Relaxed structures from a DFT study of these cases:
- the reaction Hf(NMe2)4 → C8H23HfN4* + H* (by C-H scission; Hf(NMe2)4 = tetrakis(dimethylamido)hafnium) at a full inhibitor layer of acetic acid (bound by AcOH → C2H3O2* + ½ H2; 7.6 per nm²), less one molecule per cell, on bare Ru(0001)
- the reaction Hf(NMe2)4 → Hf(NMe2)3* + NMe2* (Hf(NMe2)4 = tetrakis(dimethylamido)hafnium) at a full inhibitor layer of acetic acid (bound by AcOH → C2H3O2* + ½ H2; 7.6 per nm²), less one molecule per cell, on bare Ru(0001)
- tetrakis(dimethylamido)hafnium adsorbed on a full inhibitor layer of acetic acid (bound by AcOH → C2H3O2* + ½ H2; 7.6 per nm²), less one molecule per cell, on bare Ru(0001)
- the reaction [C2H3O2]* + Hf(NMe2)4 → NMe2* + [C2H3O2]Hf(NMe2)3* (Hf(NMe2)4 = tetrakis(dimethylamido)hafnium) at a full inhibitor layer of acetic acid (bound by AcOH → C2H3O2* + ½ H2; 7.6 per nm²), less one molecule per cell, on bare Ru(0001)
- the reaction Hf(NMe2)4 → C8H23HfN4* + H* (by C-H scission; Hf(NMe2)4 = tetrakis(dimethylamido)hafnium) at a full inhibitor layer of acetic acid (bound by AcOH → C2H3O2* + ½ H2; 7.6 per nm²) on bare Ru(0001)
- tetrakis(dimethylamido)hafnium adsorbed on a full inhibitor layer of acetic acid (bound by AcOH → C2H3O2* + ½ H2; 7.6 per nm²) on bare Ru(0001)
- the reaction Hf(NMe2)4 → Hf(NMe2)3* + NMe2* (Hf(NMe2)4 = tetrakis(dimethylamido)hafnium) at a full inhibitor layer of acetic acid (bound by AcOH → C2H3O2* + ½ H2; 7.6 per nm²) on bare Ru(0001)
- the reaction [C2H3O2]* + Hf(NMe2)4 → NMe2* + [C2H3O2]Hf(NMe2)3* (Hf(NMe2)4 = tetrakis(dimethylamido)hafnium) at a full inhibitor layer of acetic acid (bound by AcOH → C2H3O2* + ½ H2; 7.6 per nm²) on bare Ru(0001)

They can include metastable forms and reference structures, such as a clean host or a free molecule. Learned potentials proposed many of the starting structures, and made any amorphous part.

A slab (C32H60HfN4O24Ru100, net moment 0.9 μB), relaxed in r2SCAN+rVV10 with the first 50 atoms held:
221
Lattice="13.485 0 0 -6.7425 11.6784 0 0 0 32.5" pbc="T T F"
Ru 0 1.557 6
Ru 2.697 1.557 6
Ru 5.394 1.557 6
Ru 8.091 1.557 6
Ru 10.788 1.557 6
Ru -1.349 3.893 6
Ru 1.348 3.893 6
Ru 4.045 3.893 6
Ru 6.742 3.893 6
Ru 9.439 3.893 6
Ru -2.697 6.229 6
Ru 0 6.229 6
Ru 2.697 6.229 6
Ru 5.394 6.229 6
Ru 8.091 6.229 6
Ru -4.046 8.564 6
Ru -1.349 8.564 6
Ru 1.348 8.564 6
Ru 4.045 8.564 6
Ru 6.742 8.564 6
Ru -5.394 10.9 6
Ru -2.697 10.9 6
Ru 0 10.9 6
Ru 2.697 10.9 6
Ru 5.394 10.9 6
Ru 1.348 0.779 8.126
Ru 4.045 0.779 8.126
Ru 6.742 0.779 8.126
Ru 9.439 0.779 8.126
Ru 12.136 0.779 8.126
Ru 0 3.114 8.126
Ru 2.697 3.114 8.126
Ru 5.394 3.114 8.126
Ru 8.091 3.114 8.126
Ru 10.788 3.114 8.126
Ru -1.349 5.45 8.126
Ru 1.348 5.45 8.126
Ru 4.045 5.45 8.126
Ru 6.742 5.45 8.126
Ru 9.439 5.45 8.126
Ru -2.697 7.786 8.126
Ru 0 7.786 8.126
Ru 2.697 7.786 8.126
Ru 5.394 7.786 8.126
Ru 8.091 7.786 8.126
Ru -4.046 10.121 8.126
Ru -1.349 10.121 8.126
Ru 1.348 10.121 8.126
Ru 4.045 10.121 8.126
Ru 6.742 10.121 8.126
Ru 0.002 1.566 10.244
Ru -1.348 3.897 10.249
Ru 4.045 3.888 10.242
Ru 6.745 3.892 10.248
Ru 9.442 3.873 10.215
Ru -2.696 6.233 10.247
Ru 2.693 6.231 10.247
Ru 8.091 6.23 10.248
Ru 2.699 1.556 10.257
Ru 5.398 1.558 10.257
Ru 8.096 1.552 10.251
Ru 10.791 1.559 10.253
Ru 1.349 3.902 10.254
Ru -0.002 6.238 10.253
Ru 5.399 6.229 10.254
Ru -4.045 8.563 10.276
Ru -1.353 8.57 10.253
Ru 1.348 8.57 10.253
Ru 4.056 8.561 10.262
Ru 6.739 8.561 10.262
Ru -5.402 10.892 10.263
Ru -2.702 10.901 10.264
Ru -0.007 10.902 10.257
Ru 2.699 10.902 10.258
Ru 5.4 10.903 10.251
Ru 9.442 5.425 12.237
Ru 1.342 0.76 12.279
Ru 4.073 0.81 12.307
Ru 6.773 0.771 12.293
Ru 9.488 0.795 12.309
Ru 12.139 0.79 12.279
Ru 0.017 3.127 12.287
Ru 2.663 3.13 12.295
Ru 5.386 3.109 12.281
Ru 8.099 3.127 12.282
Ru 10.796 3.162 12.287
Ru 4.043 5.445 12.263
Ru 6.772 5.419 12.296
Ru -1.36 5.451 12.287
Ru 1.339 5.495 12.296
Ru 5.388 7.726 12.318
Ru -2.674 7.812 12.348
Ru 0.012 7.784 12.291
Ru 2.706 7.821 12.296
Ru 8.067 7.802 12.34
Ru -1.371 10.113 12.304
Ru 4.05 10.101 12.283
Ru 6.722 10.087 12.314
Ru -4.064 10.168 12.315
Ru 1.329 10.151 12.289
H 9.449 6.886 13.187
O 1.386 0.643 14.325
O 12.011 0.818 14.317
O 5.306 2.974 14.333
O 0.185 3.147 14.343
O 4.11 5.476 14.291
O 0.109 7.648 14.347
O 3.974 9.963 14.331
O 6.915 0.625 14.358
O 9.765 0.865 14.389
O 4.204 1.024 14.394
O 2.431 3.187 14.368
O 8.09 3.284 14.351
O 10.814 3.445 14.367
O 6.998 5.242 14.371
O -1.546 5.381 14.366
O 1.263 5.726 14.371
O 5.303 7.369 14.423
O -2.584 8.046 14.416
O 7.928 7.974 14.395
O 2.766 8.08 14.392
O 6.679 9.839 14.402
O -1.469 9.988 14.38
O 1.225 10.328 14.351
O -4.143 10.444 14.41
C 10.908 0.875 14.922
C 4.78 2.003 14.937
C 1.303 3.171 14.928
C 7.574 4.271 14.936
C -2.161 4.444 14.94
C 4.725 6.368 14.929
C 0.703 6.705 14.931
C 3.344 9.059 14.937
C 0.669 11.298 14.931
C -4.72 11.429 14.944
C 7.265 8.876 14.968
C -2.054 9.041 14.971
C 11.02 0.975 16.418
C 4.883 2.056 16.436
C 1.249 3.21 16.429
C 7.684 4.334 16.434
C -2.318 4.553 16.434
C 4.674 6.19 16.418
C 0.705 6.745 16.434
C 3.35 9.172 16.435
C 0.614 11.26 16.429
C -4.706 11.581 16.437
C 7.231 8.783 16.466
C -2.114 9.07 16.472
H 4.738 5.127 16.642
H 2.408 0.895 16.675
H 11.704 1.79 16.652
H 5.933 2.185 16.699
H 0.822 4.164 16.731
H 8.216 5.246 16.715
H -2.572 5.582 16.693
H 3.09 10.19 16.714
H 11.457 0.052 16.802
H 8.159 0.208 16.82
H 0.597 2.413 16.788
H 4.342 2.93 16.802
H 8.203 3.458 16.816
H 10.4 3.87 16.788
H 1.561 6.205 16.834
H -0.213 6.277 16.795
H 3.699 6.536 16.759
H 7.079 7.745 16.752
H 0.715 7.778 16.773
H -3.045 8.611 16.805
H 4.363 8.974 16.788
H -2.023 10.088 16.845
H 0.743 10.242 16.789
H -5.732 11.515 16.803
H -0.332 11.664 16.775
H 4.491 1.154 16.9
H 10.053 1.158 16.882
H 2.24 3.114 16.864
H -1.371 4.298 16.913
H 6.689 4.394 16.876
H 5.452 6.737 16.943
H -1.287 8.479 16.867
H 2.664 8.472 16.901
H 8.206 9.074 16.855
H 6.468 9.433 16.891
H -4.087 10.83 16.918
H 8.429 1.778 18.332
H 3.076 4.672 18.51
H 9.197 5.967 18.767
H 6.768 1.687 18.919
H 8.827 7.792 18.986
H 3.936 6.077 19.142
C 8.54 6.755 19.108
C 7.801 1.854 19.23
H 6.183 8.145 19.199
H 3.905 2.336 19.28
H 9.985 3.405 19.327
C 3.599 5.069 19.391
N 7.341 6.431 19.659
N 4.716 4.239 19.773
H 8.095 1.032 19.901
N 7.951 3.144 19.857
C 4.298 2.897 20.14
C 6.517 7.562 20.066
C 9.331 3.417 20.212
H 2.857 5.143 20.201
Hf 6.628 4.594 20.335
H 5.143 2.32 20.541
H 5.623 7.214 20.597
H 9.432 4.409 20.67
H 7.062 8.229 20.744
H 9.726 2.681 20.928
H 3.522 2.911 20.92
H 4.567 5.534 22.324
N 6.52 4.754 22.369
H 8.414 3.956 22.81
C 5.359 5.299 23.041
C 7.551 4.394 23.316
H 5.599 6.221 23.592
H 4.941 4.587 23.769
H 7.905 5.266 23.888
H 7.188 3.655 24.047

A slab (C30H57HfN4O22Ru100), relaxed in r2SCAN+rVV10 with the first 50 atoms held:
214
Lattice="13.485 0 0 -6.7425 11.6784 0 0 0 30" pbc="T T F"
Ru 0 1.557 6
Ru 2.697 1.557 6
Ru 5.394 1.557 6
Ru 8.091 1.557 6
Ru 10.788 1.557 6
Ru -1.349 3.893 6
Ru 1.348 3.893 6
Ru 4.045 3.893 6
Ru 6.742 3.893 6
Ru 9.439 3.893 6
Ru -2.697 6.229 6
Ru 0 6.229 6
Ru 2.697 6.229 6
Ru 5.394 6.229 6
Ru 8.091 6.229 6
Ru -4.046 8.564 6
Ru -1.349 8.564 6
Ru 1.348 8.564 6
Ru 4.045 8.564 6
Ru 6.742 8.564 6
Ru -5.394 10.9 6
Ru -2.697 10.9 6
Ru 0 10.9 6
Ru 2.697 10.9 6
Ru 5.394 10.9 6
Ru 1.348 0.779 8.126
Ru 4.045 0.779 8.126
Ru 6.742 0.779 8.126
Ru 9.439 0.779 8.126
Ru 12.136 0.779 8.126
Ru 0 3.114 8.126
Ru 2.697 3.114 8.126
Ru 5.394 3.114 8.126
Ru 8.091 3.114 8.126
Ru 10.788 3.114 8.126
Ru -1.349 5.45 8.126
Ru 1.348 5.45 8.126
Ru 4.045 5.45 8.126
Ru 6.742 5.45 8.126
Ru 9.439 5.45 8.126
Ru -2.697 7.786 8.126
Ru 0 7.786 8.126
Ru 2.697 7.786 8.126
Ru 5.394 7.786 8.126
Ru 8.091 7.786 8.126
Ru -4.046 10.121 8.126
Ru -1.349 10.121 8.126
Ru 1.348 10.121 8.126
Ru 4.045 10.121 8.126
Ru 6.742 10.121 8.126
Ru 0.004 1.562 10.249
Ru 2.69 6.225 10.249
Ru 5.388 6.226 10.247
Ru -4.045 8.557 10.248
Ru 4.048 8.565 10.243
Ru 6.746 8.563 10.243
Ru -5.395 10.899 10.245
Ru 5.396 10.907 10.242
Ru 2.702 1.553 10.259
Ru 5.399 1.553 10.262
Ru 8.089 1.555 10.258
Ru 10.79 1.561 10.261
Ru -1.349 3.892 10.257
Ru 1.351 3.898 10.256
Ru 4.052 3.889 10.253
Ru 6.746 3.894 10.26
Ru 9.439 3.889 10.267
Ru -2.704 6.228 10.25
Ru -0.002 6.23 10.255
Ru 8.088 6.228 10.254
Ru -1.35 8.566 10.26
Ru 1.351 8.567 10.255
Ru -2.698 10.895 10.261
Ru -0.004 10.897 10.264
Ru 2.698 10.902 10.258
Ru 5.429 7.802 12.245
Ru 1.349 0.739 12.289
Ru 6.772 0.748 12.307
Ru 4.064 0.783 12.307
Ru 9.482 0.789 12.306
Ru 12.139 0.776 12.29
Ru 0.035 3.11 12.295
Ru 2.678 3.121 12.291
Ru 5.393 3.083 12.301
Ru 8.097 3.125 12.299
Ru 10.817 3.141 12.311
Ru -1.371 5.445 12.282
Ru 4.046 5.449 12.283
Ru 1.338 5.482 12.302
Ru 6.689 5.489 12.309
Ru 9.394 5.453 12.308
Ru -2.705 7.79 12.295
Ru 0.024 7.775 12.293
Ru 2.74 7.806 12.289
Ru 8.065 7.795 12.27
Ru -4.097 10.114 12.294
Ru -1.379 10.092 12.313
Ru 1.342 10.133 12.301
Ru 4.075 10.094 12.287
Ru 6.729 10.088 12.25
O 8.139 3.317 14.339
O -1.45 5.332 14.333
O 4.147 5.471 14.338
O 0.171 7.641 14.349
O 1.319 0.478 14.362
O 6.928 0.549 14.366
O 12.002 0.745 14.35
O 9.756 0.824 14.371
O 4.177 0.928 14.383
O 5.308 2.873 14.362
O 0.252 3.07 14.358
O 2.49 3.119 14.356
O 11.006 3.343 14.404
O 9.125 5.341 14.384
O 6.381 5.646 14.405
O 1.298 5.702 14.374
O -2.674 7.935 14.352
O 3.009 7.952 14.372
O -1.552 9.884 14.379
O 4.189 9.856 14.368
O -4.414 10.158 14.374
O 1.284 10.271 14.376
C 10.886 0.806 14.934
C 4.763 1.894 14.943
C 1.372 3.043 14.932
C -1.919 4.336 14.943
C 8.548 4.354 14.928
C 5.243 5.545 14.949
C 0.785 6.707 14.933
C -2.139 8.915 14.939
C 3.647 8.873 14.945
C -4.991 11.127 14.943
C 0.733 11.252 14.947
C 10.898 0.837 16.435
C 4.84 1.897 16.444
C 1.386 2.921 16.428
C -1.792 4.389 16.438
C 8.347 4.371 16.413
C 5.182 5.538 16.45
C 0.894 6.825 16.428
C 3.824 8.787 16.436
C -2.196 8.933 16.439
C -5.213 11.027 16.426
C 0.703 11.269 16.448
H 7.489 3.747 16.646
H 5.887 1.988 16.734
H 2.168 2.229 16.73
H -0.741 4.519 16.687
H 1.137 7.856 16.682
H 4.839 9.087 16.701
H -5.175 9.986 16.742
H -6.172 11.477 16.681
H 7.876 0.526 16.807
H 11.869 1.171 16.796
H 10.105 1.491 16.797
H 0.423 2.575 16.794
H 4.301 2.762 16.83
H 5.589 4.596 16.816
H -2.333 5.265 16.803
H 8.196 5.385 16.778
H 4.15 5.628 16.781
H 1.657 6.151 16.815
H 3.619 7.782 16.789
H -2.881 8.169 16.803
H -1.194 8.746 16.83
H -2.513 9.919 16.779
H -0.336 11.222 16.774
H 3.968 11.508 16.811
H 4.422 0.982 16.86
H 11.317 3.488 16.912
H 1.614 3.898 16.861
H 9.217 3.942 16.91
H 5.793 6.34 16.862
H -0.07 6.585 16.88
H 3.132 9.477 16.922
H 1.246 10.422 16.86
H -4.427 11.579 16.948
H 7.8 7.635 17.435
H 9.689 6.261 18.261
C 7.503 7.753 18.491
H 6.422 7.92 18.513
H 3.319 4.466 18.606
H 6.688 3.363 18.667
H 3.55 6.967 18.95
H 7.989 8.671 18.86
H 8.175 2.475 19.015
C 9.302 6.399 19.282
N 7.868 6.603 19.289
C 7.209 2.785 19.444
H 6.614 1.874 19.616
H 4.34 3.396 19.579
C 3.797 4.343 19.591
H -3.648 7.26 19.714
N 4.682 5.441 19.899
H 9.573 5.51 19.861
C 3.976 6.706 19.931
H 4.646 7.524 20.224
H 2.984 4.255 20.329
Hf 6.644 5.462 20.465
N 7.363 3.573 20.648
H 3.147 6.694 20.655
H 9.051 2.548 21.401
C 8.036 2.853 21.701
H 7.494 1.936 21.976
H 8.509 7.409 22.057
N 6.752 6.294 22.314
H 8.119 3.478 22.591
C 7.747 7.216 22.815
H 4.963 5.353 22.892
H 7.299 8.182 23.096
C 5.717 6.036 23.295
H 5.202 6.961 23.597
H 8.25 6.822 23.711
H 6.127 5.579 24.207

A slab (C30H57HfN4O22Ru100), relaxed in r2SCAN+rVV10 with the first 50 atoms held:
214
Lattice="13.485 0 0 -6.7425 11.6784 0 0 0 30" pbc="T T F"
Ru 0 1.557 6
Ru 2.697 1.557 6
Ru 5.394 1.557 6
Ru 8.091 1.557 6
Ru 10.788 1.557 6
Ru -1.349 3.893 6
Ru 1.348 3.893 6
Ru 4.045 3.893 6
Ru 6.742 3.893 6
Ru 9.439 3.893 6
Ru -2.697 6.229 6
Ru 0 6.229 6
Ru 2.697 6.229 6
Ru 5.394 6.229 6
Ru 8.091 6.229 6
Ru -4.046 8.564 6
Ru -1.349 8.564 6
Ru 1.348 8.564 6
Ru 4.045 8.564 6
Ru 6.742 8.564 6
Ru -5.394 10.9 6
Ru -2.697 10.9 6
Ru 0 10.9 6
Ru 2.697 10.9 6
Ru 5.394 10.9 6
Ru 1.348 0.779 8.126
Ru 4.045 0.779 8.126
Ru 6.742 0.779 8.126
Ru 9.439 0.779 8.126
Ru 12.136 0.779 8.126
Ru 0 3.114 8.126
Ru 2.697 3.114 8.126
Ru 5.394 3.114 8.126
Ru 8.091 3.114 8.126
Ru 10.788 3.114 8.126
Ru -1.349 5.45 8.126
Ru 1.348 5.45 8.126
Ru 4.045 5.45 8.126
Ru 6.742 5.45 8.126
Ru 9.439 5.45 8.126
Ru -2.697 7.786 8.126
Ru 0 7.786 8.126
Ru 2.697 7.786 8.126
Ru 5.394 7.786 8.126
Ru 8.091 7.786 8.126
Ru -4.046 10.121 8.126
Ru -1.349 10.121 8.126
Ru 1.348 10.121 8.126
Ru 4.045 10.121 8.126
Ru 6.742 10.121 8.126
Ru 0.003 1.563 10.249
Ru -2.703 6.228 10.249
Ru 2.689 6.225 10.248
Ru 5.388 6.226 10.245
Ru -4.045 8.557 10.247
Ru 4.047 8.565 10.243
Ru 6.746 8.563 10.242
Ru -5.394 10.899 10.244
Ru 5.396 10.907 10.242
Ru 2.702 1.553 10.258
Ru 5.399 1.552 10.262
Ru 8.089 1.554 10.258
Ru 10.79 1.56 10.261
Ru -1.349 3.891 10.257
Ru 1.351 3.897 10.255
Ru 4.052 3.89 10.251
Ru 6.747 3.894 10.259
Ru 9.439 3.888 10.266
Ru -0.002 6.231 10.253
Ru 8.089 6.228 10.252
Ru -1.351 8.567 10.258
Ru 1.352 8.566 10.253
Ru -2.699 10.895 10.261
Ru -0.005 10.897 10.262
Ru 2.699 10.902 10.258
Ru 5.426 7.8 12.243
Ru 6.729 10.091 12.249
Ru 1.349 0.738 12.288
Ru 6.772 0.747 12.306
Ru 4.065 0.784 12.307
Ru 9.483 0.789 12.307
Ru 12.14 0.775 12.29
Ru 0.036 3.111 12.295
Ru 2.678 3.121 12.289
Ru 5.393 3.083 12.299
Ru 8.096 3.125 12.301
Ru 10.817 3.142 12.31
Ru -1.371 5.445 12.281
Ru 4.048 5.45 12.281
Ru 1.337 5.482 12.299
Ru 6.69 5.489 12.305
Ru 9.392 5.453 12.305
Ru -2.707 7.79 12.294
Ru 0.023 7.776 12.288
Ru 2.741 7.806 12.288
Ru 8.067 7.794 12.268
Ru -4.099 10.114 12.293
Ru -1.38 10.092 12.311
Ru 1.342 10.132 12.297
Ru 4.075 10.092 12.289
O 8.133 3.322 14.345
O -1.452 5.333 14.333
O 4.155 5.473 14.335
O 0.164 7.643 14.341
O 1.319 0.482 14.36
O 6.925 0.543 14.366
O 12.002 0.742 14.35
O 9.756 0.822 14.374
O 4.177 0.933 14.386
O 5.312 2.875 14.36
O 0.255 3.074 14.362
O 2.493 3.127 14.353
O 11.006 3.343 14.404
O 9.125 5.345 14.378
O 6.389 5.648 14.396
O 1.293 5.704 14.37
O -2.676 7.934 14.351
O 3.004 7.946 14.374
O 4.189 9.847 14.371
O -1.554 9.883 14.378
O -4.418 10.159 14.372
O 1.281 10.265 14.37
C 10.887 0.803 14.935
C 4.764 1.9 14.944
C 1.377 3.052 14.934
C -1.919 4.337 14.943
C 8.549 4.359 14.929
C 5.252 5.546 14.944
C 0.769 6.705 14.928
C -2.134 8.91 14.938
C 3.638 8.868 14.95
C -4.991 11.13 14.942
C 0.723 11.24 14.944
C 10.903 0.835 16.437
C 4.833 1.912 16.446
C 1.402 2.929 16.43
C -1.795 4.392 16.439
C 8.376 4.382 16.417
C 5.194 5.543 16.442
C 0.855 6.813 16.423
C 3.796 8.796 16.445
C -2.178 8.923 16.439
C -5.206 11.033 16.426
C 0.69 11.246 16.444
H 5.873 2.046 16.748
H 2.124 2.166 16.713
H 7.479 3.829 16.683
H -0.751 4.557 16.692
H 1.165 7.824 16.686
H 4.799 9.123 16.723
H -5.201 9.991 16.737
H -6.145 11.516 16.693
H 7.961 0.45 16.808
H 11.874 1.173 16.794
H 10.109 1.486 16.803
H 0.42 2.666 16.814
H 4.258 2.758 16.823
H 5.564 4.587 16.812
H -2.367 5.247 16.804
H 8.324 5.401 16.794
H 4.167 5.672 16.772
H 1.561 6.088 16.822
H 3.607 7.791 16.811
H -2.79 8.104 16.812
H -1.161 8.834 16.823
H -2.581 9.878 16.78
H 1.144 10.344 16.848
H -0.346 11.308 16.774
H 3.979 11.506 16.813
H 4.443 0.985 16.863
H 11.341 3.477 16.91
H 1.729 3.878 16.863
H 9.223 3.873 16.877
H 5.834 6.322 16.853
H -0.132 6.643 16.854
H 3.081 9.478 16.909
H -4.395 11.553 16.942
H 7.965 7.639 17.381
H 6.486 7.991 18.293
C 7.554 7.781 18.394
H 9.718 6.152 18.545
H 7.464 2.018 18.573
H 2.873 5.884 18.639
H 8.036 8.679 18.813
H 3.723 4.373 18.985
H 8.599 3.28 19.068
N 7.767 6.626 19.234
C 7.783 2.645 19.419
C 3.419 5.33 19.417
C 9.176 6.383 19.473
H 3.744 8.001 19.579
H 5.139 2.031 19.666
N 6.699 3.447 19.933
N 4.565 6.074 19.885
H -3.818 7.254 19.933
H 8.184 1.969 20.188
H 2.698 5.127 20.225
H 9.317 5.535 20.155
Hf 6.469 5.439 20.252
C 4.183 7.383 20.377
C 5.619 2.63 20.454
H 5.052 7.925 20.766
H 4.836 3.253 20.907
H 5.97 1.936 21.231
H 3.445 7.322 21.191
H 7.323 7.833 21.902
N 6.918 5.794 22.217
C 7.249 7.11 22.72
H 6.664 3.821 22.889
H 8.216 7.11 23.246
C 6.888 4.816 23.281
H 6.497 7.483 23.432
H 7.855 4.755 23.803
H 6.128 5.056 24.041

A slab (C22H33O22Ru100), relaxed in r2SCAN+rVV10 with the first 50 atoms held:
177
Lattice="13.485 0 0 -6.7425 11.6784 0 0 0 25" pbc="T T F"
Ru 0 1.557 6
Ru 2.697 1.557 6
Ru 5.394 1.557 6
Ru 8.091 1.557 6
Ru 10.788 1.557 6
Ru -1.349 3.893 6
Ru 1.348 3.893 6
Ru 4.045 3.893 6
Ru 6.742 3.893 6
Ru 9.439 3.893 6
Ru -2.697 6.229 6
Ru 0 6.229 6
Ru 2.697 6.229 6
Ru 5.394 6.229 6
Ru 8.091 6.229 6
Ru -4.046 8.564 6
Ru -1.349 8.564 6
Ru 1.348 8.564 6
Ru 4.045 8.564 6
Ru 6.742 8.564 6
Ru -5.394 10.9 6
Ru -2.697 10.9 6
Ru 0 10.9 6
Ru 2.697 10.9 6
Ru 5.394 10.9 6
Ru 1.348 0.779 8.126
Ru 4.045 0.779 8.126
Ru 6.742 0.779 8.126
Ru 9.439 0.779 8.126
Ru 12.136 0.779 8.126
Ru 0 3.114 8.126
Ru 2.697 3.114 8.126
Ru 5.394 3.114 8.126
Ru 8.091 3.114 8.126
Ru 10.788 3.114 8.126
Ru -1.349 5.45 8.126
Ru 1.348 5.45 8.126
Ru 4.045 5.45 8.126
Ru 6.742 5.45 8.126
Ru 9.439 5.45 8.126
Ru -2.697 7.786 8.126
Ru 0 7.786 8.126
Ru 2.697 7.786 8.126
Ru 5.394 7.786 8.126
Ru 8.091 7.786 8.126
Ru -4.046 10.121 8.126
Ru -1.349 10.121 8.126
Ru 1.348 10.121 8.126
Ru 4.045 10.121 8.126
Ru 6.742 10.121 8.126
Ru 0.004 1.562 10.249
Ru -2.704 6.228 10.25
Ru 2.69 6.225 10.25
Ru 5.388 6.225 10.247
Ru -4.045 8.557 10.247
Ru 4.048 8.565 10.243
Ru 6.746 8.563 10.243
Ru -5.394 10.899 10.244
Ru 5.396 10.907 10.242
Ru 2.702 1.553 10.259
Ru 5.399 1.553 10.262
Ru 8.089 1.555 10.26
Ru 10.79 1.561 10.261
Ru -1.349 3.891 10.257
Ru 1.351 3.897 10.256
Ru 4.052 3.89 10.253
Ru 6.747 3.895 10.262
Ru 9.439 3.889 10.268
Ru -0.002 6.23 10.254
Ru 8.088 6.227 10.254
Ru -1.35 8.566 10.259
Ru 1.352 8.567 10.254
Ru -2.699 10.896 10.26
Ru -0.004 10.898 10.263
Ru 2.698 10.902 10.259
Ru 5.428 7.802 12.245
Ru 6.729 10.088 12.25
Ru 1.349 0.737 12.29
Ru 6.772 0.749 12.306
Ru 4.065 0.783 12.307
Ru 9.482 0.79 12.308
Ru 12.14 0.775 12.289
Ru 0.035 3.11 12.295
Ru 2.677 3.121 12.291
Ru 5.393 3.084 12.301
Ru 8.096 3.126 12.306
Ru 10.817 3.141 12.311
Ru -1.371 5.445 12.282
Ru 4.047 5.449 12.284
Ru 1.338 5.482 12.302
Ru 6.689 5.489 12.312
Ru 9.394 5.453 12.308
Ru -2.705 7.79 12.295
Ru 0.024 7.775 12.289
Ru 2.74 7.806 12.289
Ru 8.066 7.796 12.269
Ru -4.096 10.114 12.292
Ru -1.379 10.093 12.31
Ru 1.342 10.134 12.299
Ru 4.075 10.093 12.289
O 12.004 0.742 14.347
O -1.451 5.332 14.333
O 4.149 5.475 14.341
O 0.166 7.64 14.343
O 1.319 0.471 14.365
O 6.927 0.551 14.363
O 9.759 0.824 14.373
O 4.177 0.93 14.382
O 5.306 2.875 14.36
O 0.251 3.067 14.36
O 2.489 3.12 14.354
O 8.135 3.326 14.354
O 11.006 3.343 14.403
O 9.129 5.346 14.382
O 1.293 5.701 14.374
O 6.382 5.655 14.41
O -2.669 7.937 14.351
O 3 7.95 14.372
O -1.547 9.886 14.374
O 4.183 9.852 14.371
O -4.412 10.152 14.37
O 1.282 10.273 14.375
C 10.89 0.803 14.933
C 4.76 1.898 14.942
C 1.373 3.039 14.932
C -1.919 4.336 14.943
C 8.559 4.36 14.936
C 0.771 6.703 14.931
C -2.127 8.914 14.936
C 3.631 8.874 14.948
C -4.994 11.116 14.942
C 0.73 11.253 14.945
C 5.243 5.558 14.953
C 10.909 0.833 16.434
C 4.824 1.909 16.443
C 1.395 2.899 16.427
C -1.791 4.386 16.438
C 8.4 4.381 16.429
C 0.856 6.817 16.426
C 3.784 8.803 16.443
C -2.171 8.933 16.436
C -5.224 11.002 16.424
C 0.697 11.27 16.445
C 5.178 5.57 16.455
H 5.864 2.025 16.748
H 2.116 2.132 16.699
H 7.452 3.915 16.687
H -0.742 4.53 16.686
H 1.145 7.835 16.682
H 4.8 9.085 16.72
H -5.212 9.956 16.726
H -6.172 11.473 16.681
H 7.908 0.51 16.802
H 11.881 1.169 16.79
H 10.116 1.484 16.802
H 0.413 2.631 16.805
H 4.26 2.764 16.816
H 5.549 4.618 16.829
H -2.345 5.25 16.809
H 8.452 5.398 16.812
H 4.149 5.698 16.78
H 1.574 6.108 16.831
H 3.55 7.809 16.811
H -2.769 8.105 16.811
H -1.153 8.864 16.822
H -2.593 9.883 16.768
H -0.343 11.269 16.77
H 3.983 11.503 16.809
H 4.417 0.989 16.859
H 11.332 3.477 16.909
H 1.722 3.842 16.872
H 9.192 3.782 16.878
H 5.814 6.359 16.858
H -0.129 6.632 16.856
H 3.101 9.518 16.904
H 1.205 10.402 16.858
H -4.426 11.525 16.955
